Relaxed structures: Pm-3m AuZn(110) on R-3m CdCN2(01-12)

4 cells of AuZn(110) on 3 of CdCN2(01-12), with [001] along [20-2-1]; the film is strained by +2.8% and −2.6% in the plane and −0.2% along its normal. The learned potential PET-MAD placed the film on the substrate, for up to three pairs of terminations. DFT then relaxed up to 6 Å on each side of the interface, with the rest of the substrate held and the rest of the film rigid, and the same atoms of each slab alone.

The interface (24 Au, 21 C, 21 Cd, 42 N and 24 Zn atoms), relaxed in r2SCAN+rVV10:
132
Lattice="3.5329 5.2726 0 -7.0657 5.2726 0 0 0 44.8" pbc="T T F"
N -1.763 1.879 6.894
N -5.296 7.151 6.894
N -1.763 7.151 6.894
C -5.296 5.977 7.206
C -1.764 5.977 7.206
C 1.769 5.977 7.206
Cd -3.53 3.27 7.292
Cd 0.003 3.27 7.292
Cd -3.53 8.543 7.292
N -5.297 4.783 7.543
N -1.764 4.783 7.543
N 1.769 4.783 7.543
N -3.534 3.132 9.645
N -0.001 3.132 9.645
N -3.534 8.405 9.645
Cd -5.3 4.621 9.982
Cd -1.767 4.621 9.982
Cd 1.765 4.621 9.982
C 0 1.978 10.053
C -3.533 7.251 10.053
C 0 7.251 10.053
N 0.001 0.822 10.46
N -3.532 6.094 10.46
N 0.001 6.095 10.46
N -5.299 4.309 12.342
N -1.766 4.309 12.342
N 1.766 4.309 12.342
Cd 0 0.538 12.818
C -1.766 3.175 12.818
C 1.766 3.174 12.818
Cd -3.533 5.811 12.818
Cd 0 5.811 12.818
C -1.766 8.447 12.818
N -1.766 2.04 13.294
N -5.299 7.313 13.294
N -1.766 7.313 13.294
N 0 0.22 15.164
N -3.533 5.492 15.164
N 0 5.492 15.164
Cd -1.766 1.722 15.639
C -3.533 4.358 15.639
C 0 4.358 15.639
Cd -5.299 6.994 15.639
Cd -1.766 6.994 15.639
C -3.533 9.631 15.639
N -3.533 3.224 16.115
N 0 3.224 16.115
N -3.533 8.496 16.115
N -1.766 1.403 17.985
N -5.299 6.676 17.985
N -1.766 6.676 17.985
Cd -3.533 2.905 18.461
Cd 0 2.905 18.461
C -5.299 5.542 18.461
C -1.766 5.542 18.461
C 1.766 5.542 18.461
Cd -3.533 8.178 18.461
N -5.299 4.408 18.937
N -1.766 4.407 18.937
N 1.766 4.407 18.937
N 0.013 2.602 20.809
N 0.019 7.837 20.794
N -3.56 7.861 20.807
Cd -5.295 4.093 21.211
C -3.531 6.715 21.249
C 0 1.457 21.263
Cd -1.732 4.114 21.262
Cd 1.733 4.138 21.292
C 0.003 6.746 21.36
N -0.012 0.313 21.707
N -3.506 5.569 21.693
N -0.011 5.655 21.933
N -1.725 8.96 23.495
N -1.784 3.729 23.563
N 1.734 3.827 23.636
C -5.296 7.889 23.897
C -1.84 7.856 23.998
C -1.653 2.629 24.073
Cd -3.546 5.177 24.058
Cd -3.489 10.451 24.087
N -5.269 6.706 24.183
Cd -0.002 5.272 24.366
N -1.949 6.773 24.578
N -1.526 1.545 24.651
Zn -0.763 1.666 26.597
Zn -2.47 7.039 26.584
Zn -4.156 4.156 26.837
Au -3.31 9.609 26.847
Zn 1.12 4.124 26.854
Au -1.508 4.335 26.889
Au -5.13 6.773 26.888
Au 0.143 6.774 27.088
Au -3.249 5.657 28.938
Au 0.152 2.767 29.01
Zn -2.487 3.017 29.049
Au 2.034 5.583 28.998
Au -1.627 8.132 29.025
Zn -4.274 8.225 28.982
Zn -5.892 5.465 29.103
Zn -0.619 5.402 29.195
Zn 1.072 4.225 31.193
Zn -4.219 4.257 31.172
Au -5.085 6.877 31.23
Au 0.209 6.891 31.237
Au -3.348 9.454 31.249
Zn -0.671 1.54 31.262
Au -1.577 4.169 31.325
Zn -2.436 6.816 31.255
Zn -2.446 2.884 33.449
Au 0.203 2.884 33.449
Zn -5.979 5.521 33.449
Au -3.33 5.521 33.449
Zn -0.68 5.521 33.449
Au 1.97 5.52 33.449
Zn -4.213 8.157 33.449
Au -1.563 8.157 33.449
Au -1.562 4.204 35.623
Au -5.095 6.84 35.623
Au 0.204 6.84 35.623
Au -3.329 9.477 35.623
Zn -0.68 1.566 35.656
Zn -4.213 4.202 35.656
Zn 1.087 4.202 35.656
Zn -2.446 6.838 35.656
Au 0.205 2.881 37.825
Au -3.328 5.517 37.825
Au 1.972 5.517 37.825
Au -1.561 8.153 37.825
Zn -2.444 2.881 37.928
Zn -5.977 5.518 37.928
Zn -0.678 5.518 37.928
Zn -4.211 8.154 37.928

The strained slab of Pm-3m AuZn(110) alone (24 Au and 24 Zn atoms), relaxed in r2SCAN+rVV10:
48
Lattice="3.5329 5.2726 0 -7.0657 5.2726 0 0 0 25.6" pbc="T T F"
Zn -0.703 1.61 7.218
Zn 1.092 4.149 7.225
Zn -4.207 4.15 7.221
Zn -2.47 6.881 7.221
Au -1.554 4.247 7.295
Au -5.122 6.778 7.3
Au 0.176 6.783 7.296
Au -3.322 9.522 7.299
Zn -2.462 2.884 9.418
Zn -4.228 8.156 9.42
Au 0.189 2.877 9.543
Zn -5.989 5.515 9.498
Au -3.339 5.52 9.508
Zn -0.69 5.515 9.491
Au 1.959 5.521 9.506
Au -1.578 8.154 9.542
Zn -0.691 1.548 11.717
Zn -4.241 4.224 11.715
Au -1.592 4.182 11.682
Zn 1.058 4.225 11.713
Zn -2.456 6.821 11.716
Au -5.105 6.859 11.685
Au 0.194 6.859 11.683
Au -3.36 9.454 11.686
Zn -2.448 2.874 13.898
Au 0.202 2.874 13.898
Zn -5.981 5.51 13.898
Au -3.331 5.51 13.898
Zn -0.682 5.51 13.898
Au 1.968 5.51 13.898
Zn -4.215 8.146 13.898
Au -1.565 8.146 13.898
Zn -0.681 1.555 16.105
Zn -4.214 4.191 16.105
Au -1.564 4.193 16.072
Zn 1.085 4.191 16.105
Au -5.097 6.83 16.072
Zn -2.448 6.828 16.105
Au 0.202 6.83 16.072
Au -3.33 9.466 16.072
Au 0.203 2.87 18.274
Au -3.329 5.506 18.274
Au 1.97 5.506 18.274
Au -1.563 8.143 18.274
Zn -2.446 2.871 18.377
Zn -5.979 5.507 18.377
Zn -0.68 5.507 18.377
Zn -4.212 8.143 18.377
